Relaxed structures: R-3m RbLuSe2(10-11) on I-42d CuGaSe2(110)

4 cells of RbLuSe2(10-11) on 3 of CuGaSe2(110), with [01-1-1] along [1-10]; the film is strained by +4.0% and −4.0% in the plane and +0.3% along its normal. The learned potential PET-MAD placed the film on the substrate, for up to three pairs of terminations. DFT then relaxed up to 6 Å on each side of the interface, with the rest of the substrate held and the rest of the film rigid, and the same atoms of each slab alone.

The interface (36 Cu, 36 Ga, 24 Lu, 24 Rb and 120 Se atoms), relaxed in r2SCAN+rVV10:
240
Lattice="4.6083 6.4309 0 -15.7654 6.4309 0 0 0 60.48" pbc="T T F"
Se -3.401 2.473 7.572
Se -12.375 8.904 7.572
Se -5.584 8.904 7.572
Se -7.937 5.7 7.914
Se -1.146 5.7 7.914
Se -10.12 12.131 7.914
Cu -8.285 3.41 8.517
Cu -1.493 3.41 8.517
Ga -12.689 6.819 8.492
Ga -5.898 6.819 8.492
Ga 0.893 6.818 8.492
Cu -10.468 9.84 8.517
Cu -4.291 3.028 9.714
Cu -13.265 9.459 9.714
Cu -6.474 9.459 9.714
Se 0.098 2.422 9.926
Se -11.276 5.522 9.922
Se -4.485 5.522 9.922
Se 2.306 5.522 9.922
Ga -9.042 6.434 9.911
Ga -2.25 6.434 9.911
Ga 4.541 6.434 9.911
Se -8.877 8.853 9.926
Se -2.086 8.853 9.926
Se -3.354 2.401 11.858
Ga -7.858 3.226 11.882
Ga -1.067 3.226 11.882
Se -7.863 5.647 11.902
Se -1.071 5.647 11.902
Cu -12.377 6.423 11.867
Cu -5.586 6.423 11.867
Cu 1.205 6.423 11.867
Se -12.328 8.832 11.858
Se -5.537 8.832 11.858
Ga -10.041 9.657 11.882
Se -10.045 12.078 11.902
Se -11.239 5.639 13.845
Se -4.448 5.639 13.845
Se 2.343 5.639 13.845
Cu 0 0 13.861
Se 0.021 2.399 13.876
Ga -4.487 3.215 13.861
Ga 2.304 3.215 13.861
Cu -8.974 6.431 13.861
Cu -2.183 6.431 13.861
Se -8.953 8.83 13.876
Se -2.161 8.83 13.876
Ga -6.67 9.646 13.861
Cu -7.883 3.215 15.838
Cu -1.091 3.215 15.838
Se -7.861 5.615 15.823
Se -1.07 5.615 15.823
Ga -12.37 6.431 15.838
Ga -5.579 6.431 15.838
Ga 1.213 6.431 15.838
Cu -10.066 9.646 15.838
Se -10.044 12.045 15.823
Se -3.356 2.424 15.854
Se -12.331 8.855 15.854
Se -5.539 8.855 15.854
Ga 0 0 17.816
Se 0.039 2.424 17.801
Cu -4.487 3.215 17.816
Cu 2.304 3.215 17.816
Se -11.257 5.615 17.831
Se -4.466 5.615 17.831
Se 2.326 5.615 17.831
Ga -8.974 6.431 17.816
Ga -2.183 6.431 17.816
Se -8.935 8.855 17.801
Se -2.144 8.855 17.801
Cu -6.67 9.646 17.816
Se -3.374 2.399 19.779
Ga -7.883 3.215 19.794
Ga -1.091 3.215 19.794
Se -7.843 5.639 19.809
Se -1.052 5.639 19.809
Cu -12.37 6.431 19.794
Cu -5.579 6.431 19.794
Cu 1.213 6.431 19.794
Se -12.348 8.83 19.779
Se -5.557 8.83 19.779
Ga -10.066 9.646 19.794
Se -10.026 12.07 19.809
Cu 0 0 21.772
Se 0.021 2.399 21.787
Ga -4.487 3.215 21.772
Ga 2.304 3.215 21.772
Se -11.239 5.639 21.757
Se -4.448 5.639 21.757
Se 2.343 5.639 21.757
Cu -8.974 6.431 21.772
Cu -2.183 6.431 21.772
Se -8.953 8.83 21.787
Se -2.161 8.83 21.787
Ga -6.67 9.646 21.772
Cu -7.883 3.215 23.75
Cu -1.091 3.215 23.75
Se -7.861 5.615 23.735
Se -1.07 5.615 23.735
Ga -12.37 6.431 23.75
Ga -5.579 6.431 23.75
Ga 1.213 6.431 23.75
Cu -10.066 9.646 23.75
Se -10.044 12.045 23.735
Se -3.356 2.424 23.765
Se -12.331 8.855 23.765
Se -5.539 8.855 23.765
Ga -0.041 0.053 25.67
Se 0.071 2.457 25.672
Cu -4.493 3.205 25.719
Se -11.226 5.61 25.723
Se -4.392 5.594 25.723
Ga -8.928 6.435 25.736
Se -9.004 8.866 25.735
Se -2.128 8.852 25.67
Se 2.322 5.618 25.78
Ga -2.096 6.432 25.778
Cu -13.424 9.645 25.785
Cu -6.691 9.604 25.862
Se -3.274 2.339 27.578
Ga -1.052 3.284 27.665
Se -7.731 5.597 27.682
Se -5.435 8.546 27.665
Ga -10.343 9.599 27.678
Ga -3.237 9.585 27.703
Se -10.104 12.037 27.652
Se -0.935 5.686 27.775
Cu -12.38 6.277 27.767
Cu -5.308 6.061 27.925
Cu 1.405 6.369 27.937
Se -12.565 8.75 27.865
Ga -7.104 10.083 28.457
Ga -4.669 3.652 28.964
Cu -9.345 6.662 29.022
Cu 4.024 6.659 28.971
Se -9.001 8.942 29.581
Se -1.996 8.895 29.613
Se -0.23 2.454 29.73
Se -11.232 5.525 29.725
Ga 2.037 3.315 29.885
Cu -1.881 6.451 29.909
Se -4.165 5.653 29.982
Se 2.258 5.679 30.09
Rb -14.193 5.856 31.297
Rb -6.333 7.793 31.312
Se -0.863 6.268 32.099
Se -13.521 9.166 32.229
Se -3.765 9.338 32.55
Se -11.005 6.117 32.674
Lu 1.592 5.568 33.137
Lu -1.28 8.68 33.412
Lu -8.611 5.337 33.626
Lu -11.146 8.614 33.577
Se -3.119 1.711 34.147
Se -11.413 11.385 34.149
Se -5.876 4.959 34.22
Se -8.494 8.152 34.265
Rb -2.553 4.883 34.626
Rb 0.198 1.71 34.752
Rb -5.248 8.035 35.122
Rb -8.1 11.291 35.082
Se 0.845 4.797 35.729
Se -1.943 7.966 35.928
Se -12.151 8.027 35.961
Se -9.364 4.767 36.082
Lu -6.658 4.237 36.835
Lu 0.71 7.453 36.763
Lu -12.3 10.724 36.774
Lu -9.453 7.477 36.868
Se -4.07 3.685 37.752
Se -6.86 6.9 37.752
Se 3.327 6.9 37.752
Se -9.649 10.115 37.752
Rb -0.74 3.615 38.564
Rb -13.716 6.831 38.564
Rb -3.53 6.831 38.564
Rb -6.319 10.046 38.564
Se -7.602 3.546 39.376
Se -10.391 6.761 39.376
Se -0.204 6.761 39.376
Se -13.18 9.977 39.376
Lu -4.94 2.972 40.328
Lu -7.73 6.188 40.328
Lu 2.457 6.188 40.328
Lu -10.519 9.403 40.328
Se -2.277 2.397 41.282
Se -5.067 5.612 41.282
Se -7.856 8.828 41.282
Se -10.645 12.043 41.282
Rb 1.053 2.328 42.094
Rb -11.923 5.543 42.094
Rb -1.736 5.543 42.094
Rb -4.526 8.758 42.094
Se -8.598 5.474 42.906
Se 1.589 5.474 42.906
Se -11.387 8.689 42.906
Se -1.2 8.689 42.906
Lu -3.147 1.685 43.858
Lu -5.936 4.9 43.858
Lu -8.726 8.116 43.858
Lu -11.515 11.331 43.858
Se -0.484 1.109 44.812
Se -3.273 4.325 44.812
Se -6.063 7.54 44.812
Se -8.852 10.756 44.812
Rb -10.13 4.255 45.624
Rb 0.057 4.255 45.624
Rb -12.919 7.471 45.624
Rb -2.733 7.471 45.624
Se -6.805 4.186 46.436
Se -9.594 7.402 46.436
Se 0.593 7.402 46.436
Se -12.383 10.617 46.436
Lu -4.198 3.612 47.395
Lu -6.977 6.839 47.39
Lu 3.21 6.839 47.39
Lu -9.776 10.043 47.395
Se -14.451 6.337 48.245
Se -4.264 6.337 48.245
Se -1.498 3.129 48.256
Se -7.077 9.559 48.256
Rb 1.819 3.071 49.269
Rb -11.098 6.205 49.347
Rb -0.911 6.205 49.347
Rb -3.76 9.502 49.269
Se -5.043 2.931 50.014
Se -7.798 6.189 49.991
Se 2.389 6.189 49.991
Se -10.621 9.362 50.014
Lu -5.062 5.73 50.733
Lu -10.64 12.16 50.733
Lu -2.207 2.505 50.779
Lu -7.786 8.936 50.779
Se 0.181 1.755 51.913
Se -5.398 8.186 51.913
Se -2.732 4.942 51.973
Se -8.311 11.373 51.973
Rb -12.395 8.118 52.89
Rb -2.208 8.118 52.89

The strained slab of R-3m RbLuSe2(10-11) alone (24 Lu, 24 Rb and 48 Se atoms), relaxed in r2SCAN+rVV10:
96
Lattice="4.6083 6.4309 0 -15.7654 6.4309 0 0 0 35.84" pbc="T T F"
Rb -14.188 6.24 7.098
Rb -4.001 6.24 7.098
Se 2.076 2.962 8.074
Se -11.004 6.161 8.121
Se -0.817 6.161 8.121
Se -3.503 9.393 8.074
Lu -8.628 5.4 9.268
Lu 1.559 5.4 9.268
Lu -11.356 8.613 9.309
Lu -1.169 8.612 9.309
Se -3.058 1.7 10.039
Se -5.809 4.963 10.001
Se -8.637 8.13 10.039
Se -11.387 11.393 10.001
Rb 0.246 1.698 10.67
Rb -2.478 4.834 10.748
Rb -5.332 8.129 10.67
Rb -8.056 11.265 10.748
Se -9.339 4.775 11.77
Se 0.848 4.775 11.77
Se -12.155 8.002 11.78
Se -1.968 8.002 11.78
Lu -6.655 4.282 12.639
Lu -9.454 7.488 12.642
Lu 0.733 7.488 12.642
Lu -12.234 10.713 12.639
Se -4.046 3.707 13.578
Se -6.836 6.922 13.578
Se 3.351 6.922 13.578
Se -9.625 10.137 13.578
Rb -0.716 3.637 14.39
Rb -13.693 6.853 14.39
Rb -3.506 6.853 14.39
Rb -6.295 10.068 14.39
Se -7.578 3.568 15.202
Se -10.367 6.783 15.202
Se -0.18 6.783 15.202
Se -13.156 9.999 15.202
Lu -4.916 2.994 16.154
Lu -7.706 6.21 16.154
Lu 2.481 6.21 16.154
Lu -10.495 9.425 16.154
Se -2.253 2.419 17.108
Se -5.043 5.634 17.108
Se -7.832 8.85 17.108
Se -10.621 12.065 17.108
Rb 1.077 2.35 17.92
Rb -11.899 5.565 17.92
Rb -1.712 5.565 17.92
Rb -4.502 8.78 17.92
Se -8.574 5.496 18.732
Se 1.613 5.496 18.732
Se -11.363 8.711 18.732
Se -1.176 8.711 18.732
Lu -3.123 1.707 19.684
Lu -5.913 4.922 19.684
Lu -8.702 8.138 19.684
Lu -11.491 11.353 19.684
Se -0.46 1.131 20.638
Se -3.25 4.347 20.638
Se -6.039 7.562 20.638
Se -8.828 10.778 20.638
Rb -10.106 4.277 21.451
Rb 0.081 4.277 21.451
Rb -12.896 7.493 21.451
Rb -2.709 7.493 21.451
Se -6.781 4.208 22.263
Se -9.57 7.424 22.263
Se 0.617 7.424 22.263
Se -12.359 10.639 22.263
Lu -4.174 3.635 23.221
Lu -6.953 6.861 23.216
Lu 3.234 6.861 23.216
Lu -9.752 10.065 23.221
Se -1.474 3.151 24.082
Se -14.427 6.359 24.072
Se -4.241 6.359 24.072
Se -7.053 9.582 24.082
Rb 1.843 3.093 25.096
Rb -3.736 9.524 25.096
Rb -11.074 6.227 25.173
Rb -0.887 6.227 25.173
Se -5.019 2.953 25.84
Se -7.774 6.211 25.818
Se 2.413 6.211 25.818
Se -10.597 9.384 25.84
Lu -2.183 2.527 26.605
Lu -5.038 5.752 26.56
Lu -7.762 8.958 26.605
Lu -10.616 12.182 26.56
Se 0.205 1.777 27.74
Se -5.374 8.208 27.74
Se -2.709 4.965 27.8
Se -8.287 11.395 27.8
Rb -12.371 8.14 28.716
Rb -2.184 8.14 28.716
